Relaxed point defects in Sr4Bi6Se13 (P21/m)

Each is one defect in a periodic cell, named by the atoms that it adds and removes. Nearby atoms may have rearranged, and its site needn't be the most stable one. Unless it was free, the lattice is the bulk crystal's, which may come from another functional.

One Se vacancy (Bi24Se51Sr16, charge +2), relaxed in r2SCAN+rVV10:
91
Lattice="0 -8.4558 0 -17.0455 0 0.0075 0.1946 0 -18.5145" pbc="T T T"
Se -9.567 -5.283 -18.234
Se -9.566 -1.055 -18.235
Bi -5.438 -5.286 -18.056
Bi -5.44 -1.056 -18.056
Se -3.172 -7.4 -17.623
Se -3.211 -3.173 -17.473
Bi -1.226 -5.286 -17.129
Bi -1.223 -1.054 -17.131
Se -16.164 -7.399 -16.875
Se -16.162 -3.17 -16.895
Bi -13.899 -5.282 -16.308
Bi -13.9 -1.065 -16.308
Se -12.077 -7.4 -15.924
Se -12.063 -3.171 -15.916
Sr -8.672 -7.395 -15.778
Sr -8.609 -3.168 -15.596
Se -6.281 -5.317 -15.415
Se -6.281 -1.025 -15.414
Se -1.833 -5.295 -14.445
Se -1.833 -1.049 -14.446
Sr -4.197 -7.4 -14.299
Sr -4.219 -3.172 -14.285
Sr -16.713 -3.172 -13.897
Sr -16.698 -7.399 -13.842
Se -14.477 -5.278 -13.641
Se -10.09 -5.322 -13.607
Se -14.478 -1.066 -13.641
Se -10.091 -1.024 -13.605
Sr -12.288 -7.401 -12.616
Sr -12.276 -3.174 -12.634
Se -6.989 -3.174 -12.512
Se -6.82 -7.402 -12.275
Se -3.815 -5.221 -11.585
Se -3.818 -1.113 -11.592
Bi -8.554 -5.223 -11.394
Bi -8.555 -1.124 -11.392
Se -0.301 -7.388 -10.902
Se -0.319 -3.16 -10.883
Se -13.602 -5.278 -10.417
Se -13.6 -1.07 -10.416
Bi -5.191 -7.397 -10.124
Bi -5.178 -3.17 -10.064
Se -10.182 -7.402 -9.956
Se -10.201 -3.175 -9.996
Bi -1.649 -5.193 -9.603
Bi -1.656 -1.129 -9.608
Bi -15.118 -7.399 -8.977
Bi -14.979 -3.169 -8.831
Se -6.468 -5.358 -8.452
Bi -11.605 -5.344 -8.425
Bi -11.603 -1.012 -8.425
Se -6.47 -0.976 -8.448
Se -3.179 -3.162 -8.074
Se -16.527 -5.28 -7.659
Se -16.532 -1.067 -7.662
Bi -8.271 -7.403 -7.034
Bi -8.32 -3.174 -7.036
Se -12.974 -7.402 -6.942
Se -12.914 -3.173 -6.916
Se -9.844 -5.273 -5.979
Se -9.843 -1.068 -5.978
Sr -4.664 -5.216 -5.712
Sr -4.665 -1.121 -5.711
Se -2.478 -7.397 -5.149
Se -6.74 -7.397 -4.799
Sr -0.198 -5.292 -4.752
Se -6.79 -3.169 -4.799
Se -2.427 -3.17 -4.838
Sr -0.199 -1.048 -4.753
Sr -12.673 -5.285 -4.227
Se -15.07 -3.168 -4.163
Sr -12.673 -1.053 -4.228
Se -15.066 -7.397 -4.149
Se -10.638 -7.398 -3.067
Se -10.644 -3.17 -3.048
Sr -8.304 -5.291 -2.848
Sr -8.304 -1.055 -2.847
Se -4.797 -5.277 -2.524
Se -4.797 -1.064 -2.523
Bi -2.979 -7.396 -2.319
Bi -2.938 -3.169 -2.154
Se -0.708 -5.295 -1.714
Se -0.707 -1.046 -1.715
Bi -15.633 -7.399 -1.464
Bi -15.647 -3.172 -1.486
Se -13.682 -5.279 -1.065
Se -13.683 -1.057 -1.064
Bi -11.481 -7.398 -0.435
Bi -11.482 -3.17 -0.414
Se -7.336 -7.4 -0.28
Se -7.34 -3.173 -0.253

One Se vacancy (Bi24Se51Sr16, charge -2), loosely relaxed in r2SCAN+rVV10:
91
Lattice="0 -8.4558 0 -17.0455 0 0.0075 0.1946 0 -18.5145" pbc="T T T"
Se -9.557 -5.286 -18.189
Se -9.537 -1.046 -18.195
Bi -5.423 -5.215 -18.15
Bi -5.366 -1.103 -18.083
Se -3.363 -3.165 -17.556
Se -3.42 -7.495 -17.529
Bi -1.205 -0.731 -17.037
Bi -0.476 -6.028 -16.938
Se -16.084 -2.955 -16.87
Bi -14.29 -5.372 -16.343
Bi -13.868 -1.091 -16.325
Se -12.158 -7.273 -15.937
Se -12.113 -3.116 -15.935
Sr -8.661 -7.392 -15.69
Sr -8.691 -3.146 -15.648
Se -6.328 -5.29 -15.497
Se -6.319 -1.074 -15.451
Se -1.762 -5.438 -14.536
Sr -4.228 -3.217 -14.483
Sr -4.269 -7.418 -14.358
Se -1.881 -1.054 -14.382
Sr -16.779 -3.211 -13.906
Sr -16.713 -7.456 -13.743
Se -14.504 -1.082 -13.65
Se -14.546 -5.283 -13.61
Se -10.176 -5.278 -13.634
Se -10.183 -1.039 -13.63
Sr -12.329 -7.388 -12.667
Se -7.022 -7.38 -12.553
Sr -12.325 -3.171 -12.649
Se -7.017 -3.16 -12.558
Se -3.848 -5.256 -11.65
Se -3.873 -1.047 -11.592
Bi -8.556 -5.259 -11.467
Bi -8.555 -1.032 -11.47
Se -0.269 -3.145 -10.91
Se -0.269 -7.39 -10.846
Se -13.628 -5.287 -10.399
Se -13.629 -1.042 -10.393
Bi -5.205 -7.382 -10.107
Bi -5.217 -3.161 -10.125
Se -10.244 -7.396 -9.993
Se -10.252 -3.162 -9.995
Bi -1.718 -5.257 -9.597
Bi -1.724 -1.055 -9.573
Bi -15.129 -7.391 -8.893
Bi -15.136 -3.164 -8.929
Se -6.605 -5.273 -8.533
Se -6.593 -1.035 -8.544
Bi -11.616 -5.275 -8.426
Bi -11.619 -1.051 -8.423
Se -3.223 -7.375 -8.109
Se -3.237 -3.166 -8.106
Se -16.586 -5.272 -7.614
Se -16.572 -1.06 -7.608
Bi -8.264 -7.397 -7.058
Bi -8.267 -3.17 -7.048
Se -12.966 -7.391 -6.885
Se -12.967 -3.17 -6.92
Se -9.816 -5.275 -5.978
Se -9.811 -1.05 -5.969
Sr -4.516 -5.273 -5.875
Sr -4.513 -1.056 -5.867
Se -6.659 -7.394 -4.882
Se -6.665 -3.163 -4.877
Se -2.351 -7.394 -4.84
Se -2.356 -3.173 -4.817
Sr -0.138 -5.267 -4.665
Sr -0.146 -1.077 -4.672
Sr -12.583 -5.263 -4.21
Sr -12.578 -1.07 -4.215
Se -14.994 -7.405 -4.065
Se -15.003 -3.166 -4.085
Se -10.631 -7.395 -3.022
Se -10.6 -3.167 -3.014
Sr -8.239 -5.305 -2.811
Sr -8.227 -1.039 -2.82
Se -4.733 -5.266 -2.578
Se -4.729 -1.074 -2.559
Bi -2.947 -7.389 -2.138
Bi -2.916 -3.166 -2.061
Se -0.631 -5.319 -1.627
Se -0.661 -1.023 -1.644
Bi -15.576 -7.39 -1.42
Bi -15.639 -3.159 -1.364
Se -13.637 -1.069 -1.063
Se -13.658 -5.271 -1.028
Se -7.319 -7.382 -0.484
Se -7.375 -3.224 -0.461
Bi -11.477 -7.387 -0.323
Bi -11.462 -3.171 -0.329

One Se vacancy (Bi24Se51Sr16, charge +1, atomic moments summing to 0.5 μB), relaxed in r2SCAN+rVV10:
91
Lattice="0 -8.4558 0 -17.0455 0 0.0075 0.1946 0 -18.5145" pbc="T T T"
Se -9.561 -5.285 -18.231
Se -9.561 -1.054 -18.232
Bi -5.438 -5.287 -18.071
Bi -5.44 -1.055 -18.072
Se -3.179 -7.4 -17.597
Se -3.215 -3.174 -17.467
Bi -1.23 -5.283 -17.116
Bi -1.228 -1.059 -17.118
Se -16.166 -7.4 -16.878
Se -16.171 -3.17 -16.852
Bi -13.899 -5.282 -16.31
Bi -13.902 -1.069 -16.308
Se -12.079 -7.401 -15.93
Se -12.062 -3.173 -15.916
Sr -8.654 -7.396 -15.7
Sr -8.602 -3.17 -15.562
Se -6.27 -5.312 -15.431
Se -6.271 -1.031 -15.432
Se -1.832 -5.296 -14.439
Se -1.831 -1.05 -14.44
Sr -4.211 -7.401 -14.268
Sr -4.222 -3.172 -14.275
Sr -16.695 -7.401 -13.851
Sr -16.718 -3.174 -13.804
Se -14.468 -5.281 -13.647
Se -10.098 -5.319 -13.603
Se -14.47 -1.066 -13.645
Se -10.099 -1.027 -13.602
Sr -12.284 -7.401 -12.598
Sr -12.263 -3.174 -12.609
Se -6.99 -3.175 -12.531
Se -6.839 -7.404 -12.304
Se -3.829 -5.237 -11.6
Se -3.832 -1.099 -11.609
Bi -8.515 -5.264 -11.402
Bi -8.513 -1.083 -11.402
Se -0.271 -7.387 -10.918
Se -0.398 -3.162 -10.825
Se -13.602 -5.278 -10.427
Se -13.6 -1.066 -10.426
Se -10.186 -7.4 -9.951
Bi -5.021 -7.401 -10.034
Se -10.183 -3.177 -9.967
Bi -5.172 -3.169 -10.036
Bi -1.729 -5.33 -9.585
Bi -1.749 -0.975 -9.577
Bi -15.109 -7.398 -8.948
Bi -15.106 -3.169 -8.909
Se -6.475 -5.346 -8.455
Se -6.482 -0.989 -8.455
Bi -11.62 -5.299 -8.434
Bi -11.62 -1.054 -8.434
Se -3.197 -3.159 -8.068
Se -16.548 -5.295 -7.657
Se -16.559 -1.047 -7.662
Bi -8.271 -7.402 -7.059
Bi -8.295 -3.174 -7.047
Se -12.963 -7.402 -6.934
Se -12.973 -3.171 -6.934
Se -9.827 -5.271 -5.982
Se -9.826 -1.07 -5.981
Sr -4.642 -5.216 -5.772
Sr -4.642 -1.12 -5.774
Se -2.464 -7.397 -5.115
Se -6.724 -7.397 -4.826
Sr -0.189 -5.291 -4.752
Se -6.763 -3.169 -4.803
Se -2.417 -3.171 -4.838
Sr -0.19 -1.05 -4.753
Sr -12.663 -5.279 -4.268
Sr -12.663 -1.059 -4.268
Se -15.059 -7.398 -4.146
Se -15.067 -3.168 -4.148
Se -10.64 -7.398 -3.069
Se -10.638 -3.17 -3.051
Sr -8.297 -5.294 -2.882
Sr -8.297 -1.051 -2.881
Se -4.797 -5.279 -2.548
Se -4.796 -1.061 -2.548
Bi -2.978 -7.397 -2.318
Bi -2.945 -3.169 -2.163
Se -0.707 -5.295 -1.712
Se -0.706 -1.047 -1.713
Bi -15.63 -7.399 -1.466
Bi -15.646 -3.172 -1.473
Se -13.677 -5.279 -1.077
Se -13.677 -1.058 -1.075
Bi -11.472 -7.399 -0.431
Bi -11.471 -3.171 -0.415
Se -7.343 -7.4 -0.28
Se -7.343 -3.172 -0.263

One Se vacancy (Bi24Se51Sr16, charge -1, atomic moments summing to 0.6 μB), loosely relaxed in r2SCAN+rVV10:
91
Lattice="0 -8.4558 0 -17.0455 0 0.0075 0.1946 0 -18.5145" pbc="T T T"
Se -9.536 -5.271 -18.173
Se -9.524 -1.044 -18.188
Bi -5.382 -5.239 -18.118
Bi -5.337 -1.105 -18.081
Se -3.273 -7.429 -17.506
Se -3.282 -3.137 -17.532
Bi -0.846 -5.753 -17.004
Bi -1.175 -0.828 -17.036
Se -16.194 -3.151 -16.866
Bi -14.173 -5.407 -16.362
Bi -13.939 -1.103 -16.336
Se -12.161 -7.388 -15.952
Se -12.203 -3.165 -15.963
Sr -8.632 -7.404 -15.656
Sr -8.632 -3.163 -15.622
Se -6.286 -5.3 -15.484
Se -6.276 -1.063 -15.464
Se -1.825 -5.371 -14.452
Sr -4.229 -3.201 -14.405
Se -1.872 -1.062 -14.389
Sr -4.258 -7.414 -14.284
Sr -16.766 -3.207 -13.857
Sr -16.746 -7.436 -13.796
Se -10.195 -5.285 -13.659
Se -14.529 -1.076 -13.661
Se -10.198 -1.063 -13.654
Se -14.54 -5.314 -13.649
Sr -12.332 -7.405 -12.644
Se -7.039 -7.392 -12.561
Sr -12.336 -3.18 -12.627
Se -7.028 -3.168 -12.566
Se -3.868 -5.258 -11.622
Se -3.878 -1.043 -11.594
Bi -8.572 -5.271 -11.477
Bi -8.571 -1.049 -11.478
Se -0.268 -7.383 -10.877
Se -0.271 -3.144 -10.893
Se -13.624 -5.281 -10.409
Se -13.623 -1.046 -10.404
Bi -5.217 -7.383 -10.097
Bi -5.223 -3.158 -10.11
Se -10.24 -7.398 -9.992
Se -10.247 -3.167 -9.99
Bi -1.718 -5.26 -9.598
Bi -1.721 -1.043 -9.582
Bi -15.132 -7.389 -8.911
Bi -15.134 -3.162 -8.925
Se -6.622 -5.268 -8.538
Se -6.613 -1.035 -8.541
Bi -11.621 -5.277 -8.425
Bi -11.622 -1.051 -8.423
Se -3.234 -7.375 -8.11
Se -3.239 -3.157 -8.11
Se -16.58 -5.276 -7.621
Se -16.571 -1.051 -7.615
Bi -8.272 -7.394 -7.056
Bi -8.277 -3.166 -7.046
Se -12.977 -7.391 -6.886
Se -12.965 -3.168 -6.915
Se -9.818 -5.273 -5.969
Se -9.816 -1.045 -5.963
Sr -4.526 -5.267 -5.889
Sr -4.525 -1.055 -5.887
Se -6.659 -7.389 -4.878
Se -2.353 -7.393 -4.861
Se -6.668 -3.161 -4.87
Se -2.351 -3.168 -4.835
Sr -0.132 -5.272 -4.683
Sr -0.138 -1.065 -4.681
Sr -12.581 -5.264 -4.229
Sr -12.58 -1.061 -4.229
Se -15 -3.164 -4.09
Se -14.993 -7.399 -4.027
Se -10.595 -7.39 -3.028
Se -10.571 -3.163 -3.021
Sr -8.206 -5.298 -2.832
Sr -8.205 -1.033 -2.845
Se -4.736 -5.259 -2.578
Se -4.734 -1.074 -2.567
Bi -2.942 -7.391 -2.182
Bi -2.91 -3.161 -2.107
Se -0.637 -5.314 -1.64
Se -0.658 -1.024 -1.645
Bi -15.593 -7.382 -1.382
Bi -15.617 -3.163 -1.391
Se -13.636 -5.261 -1.042
Se -13.625 -1.061 -1.046
Bi -11.439 -7.39 -0.363
Se -7.292 -7.374 -0.429
Bi -11.438 -3.164 -0.372
Se -7.324 -3.183 -0.345

One Sr vacancy (Bi24Se52Sr15, charge -2), relaxed in r2SCAN+rVV10:
91
Lattice="0 -8.4558 0 -17.0455 0 0.0075 0.1946 0 -18.5145" pbc="T T T"
Se -9.535 -5.29 -18.212
Se -9.535 -1.056 -18.212
Bi -5.407 -5.281 -18.113
Bi -5.407 -1.066 -18.113
Se -3.227 -7.405 -17.473
Se -3.218 -3.18 -17.526
Bi -1.229 -5.316 -16.955
Bi -1.226 -1.024 -16.956
Se -16.172 -7.405 -16.836
Se -16.187 -3.174 -16.834
Bi -13.955 -5.304 -16.205
Bi -13.957 -1.049 -16.205
Se -12.075 -3.175 -15.975
Se -12.082 -7.404 -15.931
Sr -8.625 -7.4 -15.598
Sr -8.633 -3.172 -15.579
Se -6.271 -5.296 -15.484
Se -6.271 -1.054 -15.483
Se -1.857 -5.292 -14.359
Se -1.857 -1.06 -14.361
Sr -4.156 -7.404 -14.27
Sr -4.194 -3.176 -14.315
Sr -16.711 -3.175 -13.794
Se -14.474 -5.293 -13.599
Se -10.166 -5.3 -13.634
Se -14.474 -1.059 -13.599
Se -10.166 -1.051 -13.633
Sr -12.335 -3.177 -12.655
Sr -12.386 -7.405 -12.644
Se -7.013 -7.402 -12.556
Se -7.025 -3.174 -12.571
Se -3.882 -5.289 -11.587
Se -3.882 -1.05 -11.588
Bi -8.554 -5.279 -11.46
Bi -8.553 -1.064 -11.46
Se -0.25 -7.396 -11.055
Se -0.264 -3.168 -10.864
Se -13.62 -5.278 -10.394
Se -13.621 -1.076 -10.394
Bi -5.218 -7.395 -10.09
Bi -5.19 -3.168 -10.062
Se -10.235 -7.404 -9.983
Se -10.216 -3.176 -9.978
Bi -1.664 -5.351 -9.644
Bi -1.663 -0.985 -9.649
Bi -15.213 -7.405 -9.02
Bi -15.139 -3.177 -8.913
Se -6.629 -5.283 -8.521
Se -6.626 -1.055 -8.517
Bi -11.64 -5.306 -8.421
Bi -11.641 -1.048 -8.422
Se -3.231 -7.398 -8.107
Se -3.226 -3.172 -8.11
Se -16.577 -5.302 -7.632
Se -16.578 -1.052 -7.633
Bi -8.291 -7.402 -7.064
Bi -8.301 -3.174 -7.067
Se -12.988 -7.403 -6.932
Se -12.964 -3.175 -6.905
Se -9.815 -5.289 -5.949
Sr -4.528 -5.274 -5.928
Se -9.816 -1.054 -5.949
Sr -4.528 -1.066 -5.926
Se -6.668 -7.399 -4.885
Se -2.371 -7.398 -4.869
Se -6.673 -3.171 -4.885
Se -2.356 -3.171 -4.869
Sr -0.128 -5.295 -4.697
Sr -0.128 -1.046 -4.699
Sr -12.632 -5.294 -4.247
Sr -12.632 -1.047 -4.249
Se -15.018 -7.398 -4.093
Se -15.018 -3.171 -4.111
Se -10.596 -3.172 -3.051
Se -10.593 -7.4 -3.042
Sr -8.238 -5.287 -2.926
Sr -8.237 -1.062 -2.925
Se -4.748 -5.285 -2.591
Se -4.748 -1.06 -2.591
Bi -2.92 -7.398 -2.188
Bi -2.916 -3.171 -2.178
Se -0.67 -5.285 -1.673
Se -0.671 -1.061 -1.674
Bi -15.61 -3.175 -1.42
Bi -15.639 -7.404 -1.34
Se -13.641 -5.283 -1.077
Se -13.641 -1.059 -1.077
Bi -11.454 -7.402 -0.391
Bi -11.462 -3.175 -0.385
Se -7.312 -7.406 -0.347
Se -7.322 -3.176 -0.338

One Bi vacancy (Bi23Se52Sr16, charge -3), relaxed in r2SCAN+rVV10:
91
Lattice="0 -8.4558 0 -17.0455 0 0.0075 0.1946 0 -18.5145" pbc="T T T"
Bi -5.385 -5.273 -18.169
Bi -5.383 -1.072 -18.175
Se -9.556 -5.332 -18.105
Se -9.554 -1.005 -18.115
Se -3.211 -7.4 -17.468
Se -3.19 -3.18 -17.459
Bi -1.207 -5.306 -17.15
Bi -1.197 -1.029 -17.151
Se -16.189 -7.402 -16.915
Se -16.181 -3.171 -16.833
Bi -13.943 -5.303 -16.394
Bi -13.949 -1.039 -16.394
Se -12.137 -3.169 -15.953
Se -12.121 -7.401 -15.929
Sr -8.603 -7.396 -15.713
Sr -8.631 -3.168 -15.682
Se -6.24 -5.277 -15.494
Se -6.237 -1.067 -15.497
Se -1.845 -5.289 -14.416
Se -1.843 -1.058 -14.418
Sr -4.23 -7.402 -14.295
Sr -4.218 -3.173 -14.31
Sr -16.721 -7.399 -13.866
Sr -16.731 -3.174 -13.81
Se -14.498 -5.284 -13.667
Se -10.178 -5.288 -13.666
Se -14.501 -1.061 -13.666
Se -10.178 -1.058 -13.666
Sr -12.331 -3.174 -12.655
Sr -12.338 -7.402 -12.645
Se -7.014 -7.401 -12.566
Se -7.019 -3.171 -12.573
Se -3.887 -5.283 -11.584
Se -3.886 -1.048 -11.585
Bi -8.572 -5.277 -11.486
Bi -8.571 -1.061 -11.487
Se -0.288 -7.392 -10.891
Se -0.298 -3.165 -10.876
Se -13.637 -5.289 -10.41
Se -13.634 -1.06 -10.41
Se -10.251 -7.402 -10.058
Bi -5.245 -7.392 -10.091
Se -10.23 -3.178 -10.056
Bi -5.241 -3.163 -10.081
Bi -1.72 -5.286 -9.572
Bi -1.719 -1.047 -9.572
Bi -15.153 -7.4 -8.89
Bi -15.139 -3.172 -8.898
Se -6.627 -5.271 -8.524
Se -6.628 -1.058 -8.524
Bi -11.629 -5.303 -8.448
Bi -11.628 -1.051 -8.447
Se -3.253 -7.393 -8.102
Se -3.25 -3.164 -8.099
Se -16.59 -5.281 -7.594
Se -16.591 -1.067 -7.592
Bi -8.315 -7.396 -7.058
Se -12.942 -7.405 -6.966
Bi -8.311 -3.17 -7.042
Se -12.96 -3.175 -6.945
Se -9.85 -5.286 -5.957
Se -9.848 -1.048 -5.958
Sr -4.496 -5.272 -5.835
Sr -4.497 -1.062 -5.832
Se -6.692 -7.394 -4.911
Se -2.334 -7.396 -4.87
Se -6.685 -3.168 -4.879
Se -2.273 -3.17 -4.865
Sr -0.009 -5.364 -4.571
Sr -0.01 -0.973 -4.569
Se -14.921 -7.395 -4.062
Sr -12.679 -5.331 -4.12
Se -14.973 -3.167 -4.089
Sr -12.678 -1.003 -4.123
Se -10.577 -3.166 -3.058
Se -10.541 -7.397 -3.006
Sr -8.21 -1.052 -2.853
Sr -8.217 -5.287 -2.85
Se -4.781 -5.326 -2.59
Se -4.783 -1.017 -2.592
Bi -2.928 -7.391 -2.197
Bi -2.768 -3.169 -2.167
Se -0.777 -5.22 -1.615
Se -0.771 -1.132 -1.613
Bi -15.577 -3.17 -1.397
Se -13.604 -5.204 -0.97
Se -13.595 -1.123 -0.969
Bi -11.447 -7.404 -0.366
Bi -11.573 -3.168 -0.45
Se -7.299 -7.407 -0.277
Se -7.347 -3.173 -0.318

One Bi vacancy (Bi23Se52Sr16, charge -2, atomic moments summing to 0.6 μB), relaxed in r2SCAN+rVV10:
91
Lattice="0 -8.4558 0 -17.0455 0 0.0075 0.1946 0 -18.5145" pbc="T T T"
Bi -5.385 -5.268 -18.154
Bi -5.383 -1.069 -18.158
Se -9.552 -5.319 -18.114
Se -9.554 -1.018 -18.11
Se -3.208 -7.394 -17.478
Se -3.187 -3.174 -17.475
Bi -1.201 -5.308 -17.147
Bi -1.196 -1.027 -17.148
Se -16.187 -7.396 -16.918
Se -16.181 -3.165 -16.842
Bi -13.945 -5.306 -16.395
Bi -13.945 -1.038 -16.397
Se -12.136 -3.168 -15.966
Se -12.118 -7.397 -15.936
Sr -8.619 -7.393 -15.706
Sr -8.642 -3.166 -15.674
Se -6.252 -5.275 -15.479
Se -6.252 -1.062 -15.48
Se -1.849 -5.284 -14.424
Se -1.848 -1.056 -14.427
Sr -4.232 -7.398 -14.309
Sr -4.229 -3.17 -14.313
Sr -16.727 -7.397 -13.875
Sr -16.734 -3.17 -13.822
Se -14.5 -5.286 -13.676
Se -14.501 -1.056 -13.68
Se -10.199 -5.281 -13.642
Se -10.198 -1.06 -13.643
Sr -12.357 -3.172 -12.654
Sr -12.346 -7.4 -12.638
Se -7.054 -7.396 -12.556
Se -7.052 -3.168 -12.55
Se -3.902 -5.283 -11.597
Se -3.9 -1.046 -11.598
Bi -8.589 -5.29 -11.465
Bi -8.588 -1.043 -11.467
Se -0.3 -7.392 -10.896
Se -0.302 -3.164 -10.882
Se -13.661 -5.285 -10.397
Se -13.662 -1.061 -10.397
Bi -5.245 -7.391 -10.089
Bi -5.251 -3.161 -10.094
Se -10.291 -7.398 -10.004
Se -10.281 -3.172 -9.948
Bi -1.744 -5.279 -9.581
Bi -1.742 -1.054 -9.58
Bi -15.202 -7.399 -8.918
Bi -15.176 -3.173 -8.913
Se -6.632 -5.273 -8.532
Se -6.631 -1.056 -8.53
Bi -11.673 -5.275 -8.404
Bi -11.674 -1.073 -8.403
Se -3.257 -7.393 -8.105
Se -3.258 -3.164 -8.102
Se -16.622 -5.287 -7.601
Se -16.62 -1.06 -7.604
Bi -8.298 -7.396 -7.066
Bi -8.285 -3.171 -7.041
Se -12.994 -3.171 -6.912
Se -13.06 -7.399 -6.819
Se -9.838 -5.284 -5.973
Se -9.836 -1.052 -5.975
Sr -4.498 -5.282 -5.839
Sr -4.5 -1.057 -5.835
Se -6.682 -7.395 -4.906
Se -2.309 -7.402 -4.87
Se -6.663 -3.172 -4.874
Se -2.284 -3.175 -4.87
Sr -0.05 -5.323 -4.601
Sr -0.052 -1.036 -4.607
Se -14.803 -7.411 -4.272
Sr -12.551 -5.271 -4.108
Se -14.958 -3.179 -4.099
Sr -12.548 -1.086 -4.116
Se -10.509 -7.405 -3.01
Se -10.502 -3.175 -3.033
Sr -8.166 -5.299 -2.834
Sr -8.161 -1.057 -2.843
Se -4.754 -5.319 -2.575
Se -4.755 -1.022 -2.573
Bi -2.907 -7.389 -2.19
Bi -2.747 -3.166 -2.157
Se -0.728 -5.233 -1.638
Se -0.717 -1.115 -1.641
Bi -15.557 -3.173 -1.402
Se -13.595 -5.234 -1.018
Se -13.583 -1.096 -1.027
Bi -11.438 -7.41 -0.373
Bi -11.56 -3.173 -0.448
Se -7.297 -7.402 -0.284
Se -7.339 -3.169 -0.31

One interstitial Se atom (Bi24Se53Sr16, charge -2), relaxed in r2SCAN+rVV10:
93
Lattice="0 -8.4558 0 -17.0455 0 0.0075 0.1946 0 -18.5145" pbc="T T T"
Se -9.504 -5.255 -18.263
Se -9.479 -1.025 -18.285
Bi -5.372 -5.259 -18.076
Bi -5.372 -1.032 -18.089
Se -3.163 -7.38 -17.44
Se -3.162 -3.141 -17.44
Bi -1.188 -5.258 -17.064
Bi -1.178 -1.031 -17.015
Se -16.141 -7.363 -16.789
Se -16.141 -3.154 -16.789
Bi -13.754 -5.264 -16.43
Bi -13.89 -1.036 -16.344
Se -12.002 -7.419 -15.992
Se -12.005 -3.105 -15.992
Sr -8.558 -7.382 -15.527
Se -6.2 -5.268 -15.451
Sr -8.555 -3.151 -15.525
Se -6.195 -1.039 -15.444
Se -1.803 -5.266 -14.415
Se -1.779 -1.039 -14.348
Sr -4.188 -7.381 -14.17
Sr -4.187 -3.156 -14.169
Se -14.279 -5.267 -13.844
Se -10.122 -5.272 -13.672
Se -14.418 -1.039 -13.686
Sr -16.649 -7.339 -13.635
Sr -16.646 -3.198 -13.629
Se -10.108 -1.044 -13.637
Sr -12.212 -7.392 -12.618
Se -7.007 -7.369 -12.586
Sr -12.21 -3.153 -12.619
Se -7.008 -3.178 -12.585
Se -3.885 -5.266 -11.638
Se -16.221 -5.278 -11.403
Bi -8.516 -5.273 -11.446
Bi -8.495 -1.044 -11.416
Se -3.858 -1.046 -11.364
Se -0.684 -7.895 -10.766
Se -0.697 -2.662 -10.762
Se -13.186 -5.275 -10.457
Se -13.607 -1.057 -10.521
Se -10.122 -7.459 -9.964
Bi -5.217 -7.363 -10.015
Bi -5.215 -3.185 -10.017
Se -10.115 -3.092 -9.957
Bi -1.506 -5.282 -9.895
Bi -15.29 -7.324 -9.258
Bi -15.289 -3.257 -9.279
Bi -1.884 -1.045 -8.977
Se -6.822 -5.27 -8.564
Bi -11.702 -1.054 -8.472
Se -6.681 -1.034 -8.527
Bi -11.52 -5.276 -8.38
Se -3.439 -7.171 -7.963
Se -3.44 -3.369 -7.961
Se -16.561 -5.288 -7.697
Se -16.33 -1.061 -7.629
Bi -8.323 -7.38 -7.063
Se -13.061 -7.341 -7.057
Se -13.061 -3.215 -7.058
Bi -8.327 -3.171 -7.053
Se -9.883 -1.041 -5.994
Sr -4.59 -1.032 -5.95
Se -9.743 -5.268 -5.802
Sr -4.616 -5.261 -5.816
Se -2.367 -7.376 -4.85
Se -2.366 -3.118 -4.852
Se -6.701 -7.408 -4.85
Sr -0.15 -5.244 -4.774
Se -6.698 -3.114 -4.843
Sr -0.128 -1.016 -4.74
Sr -12.621 -5.248 -4.384
Sr -12.63 -1.019 -4.379
Se -15.021 -7.358 -4.14
Se -15.021 -3.133 -4.14
Se -10.606 -7.376 -3.096
Se -10.605 -3.133 -3.096
Sr -8.265 -1.031 -2.971
Sr -8.233 -5.261 -2.944
Se -4.726 -5.249 -2.551
Se -4.736 -1.021 -2.56
Bi -2.902 -7.373 -2.178
Bi -2.9 -3.118 -2.179
Se -0.633 -5.25 -1.703
Se -0.632 -1.021 -1.668
Bi -15.575 -7.352 -1.453
Bi -15.576 -3.147 -1.453
Se -13.586 -5.246 -1.212
Se -13.617 -1.021 -1.114
Bi -11.401 -7.381 -0.456
Bi -11.4 -3.129 -0.457
Se -7.278 -7.37 -0.278
Se -7.28 -3.148 -0.276
